Relaxed structures from a DFT study of the Σ3 (33-1)/(1 1 13)[1-10] asymmetric tilt grain boundary in fcc Cu

They can include metastable forms and reference structures, such as a clean host or a free molecule. Learned potentials proposed many of the starting structures, and made any amorphous part.

One form of the boundary (Cu103), relaxed in r2SCAN:
103
Lattice="2.5284 0 0 1.2642 16.5314 -0.0157 0 -5.3629 28.4146" pbc="T T T"
Cu 1.896 10.04 0.345
Cu 3.16 15.469 0.33
Cu 0.632 4.501 0.553
Cu 1.896 13.455 1.105
Cu 0.632 7.956 1.208
Cu 1.896 2.529 1.39
Cu 0.632 0.38 2
Cu 3.16 11.497 1.973
Cu 1.896 5.894 2.178
Cu 1.896 9.453 2.758
Cu 3.16 14.857 2.762
Cu 0.632 3.968 3.253
Cu 0.632 7.431 3.627
Cu 1.896 1.746 3.695
Cu 1.896 12.938 3.67
Cu 0.632 -0.318 4.386
Cu 3.16 10.871 4.385
Cu 1.896 5.748 4.917
Cu 1.896 8.818 5.169
Cu 1.896 3.362 5.449
Cu 3.16 14.388 5.442
Cu 1.896 0.88 6.075
Cu 1.896 12.249 6.05
Cu 3.16 7.328 6.676
Cu 3.16 10.136 6.774
Cu 0.632 4.891 6.999
Cu 0.632 -0.765 7.436
Cu 0.632 2.434 7.423
Cu 3.16 13.574 7.756
Cu 1.896 8.778 8.428
Cu 1.896 11.444 8.409
Cu 1.896 6.307 8.662
Cu 1.896 3.828 8.975
Cu 1.896 1.07 9.06
Cu 1.896 -1.343 9.584
Cu 3.16 12.748 10.058
Cu 3.16 10.184 10.155
Cu 3.16 7.703 10.358
Cu 0.632 5.22 10.606
Cu 0.632 2.636 10.769
Cu 0.632 0.181 11.129
Cu 1.896 14.218 11.566
Cu 1.896 11.604 11.85
Cu 1.896 9.104 12.055
Cu 1.896 6.627 12.286
Cu 1.896 4.12 12.483
Cu 1.896 1.651 12.753
Cu 1.896 -0.844 13.105
Cu 3.16 13.093 13.424
Cu 3.16 10.528 13.721
Cu 3.16 8.047 13.982
Cu 0.632 5.571 14.205
Cu 0.632 3.094 14.427
Cu 0.632 0.613 14.689
Cu 0.632 -1.951 14.986
Cu 1.896 11.986 15.304
Cu 1.896 9.49 15.657
Cu 1.896 7.021 15.927
Cu 1.896 4.515 16.123
Cu 1.896 2.037 16.354
Cu 1.896 -0.463 16.56
Cu 1.896 -3.077 16.843
Cu 3.16 10.96 17.281
Cu 3.16 8.505 17.64
Cu 3.16 5.921 17.804
Cu 0.632 3.438 18.052
Cu 0.632 0.957 18.254
Cu 0.632 -1.606 18.352
Cu 1.896 12.484 18.826
Cu 1.896 10.071 19.35
Cu 1.896 7.313 19.434
Cu 1.896 4.834 19.747
Cu 1.896 -0.302 20.001
Cu 1.896 2.363 19.981
Cu 0.632 -2.433 20.654
Cu 3.16 8.707 20.986
Cu 3.16 11.907 20.974
Cu 3.16 6.251 21.411
Cu 0.632 1.006 21.636
Cu 0.632 3.814 21.733
Cu 1.896 10.262 22.335
Cu 1.896 -1.108 22.359
Cu 0.632 -3.246 22.968
Cu 1.896 7.779 22.96
Cu 1.896 2.324 23.241
Cu 1.896 5.394 23.493
Cu 0.632 0.271 24.024
Cu 3.16 11.459 24.024
Cu 1.896 -1.796 24.739
Cu 1.896 9.396 24.714
Cu 3.16 3.71 24.783
Cu 3.16 7.173 25.157
Cu 0.632 -3.716 25.647
Cu 1.896 1.688 25.652
Cu 1.896 5.248 26.232
Cu 0.632 -0.355 26.436
Cu 3.16 10.761 26.41
Cu 1.896 8.613 27.019
Cu 3.16 3.185 27.201
Cu 1.896 -2.313 27.305
Cu 3.16 6.641 27.856
Cu 0.632 -4.328 28.079
Cu 1.896 1.101 28.064
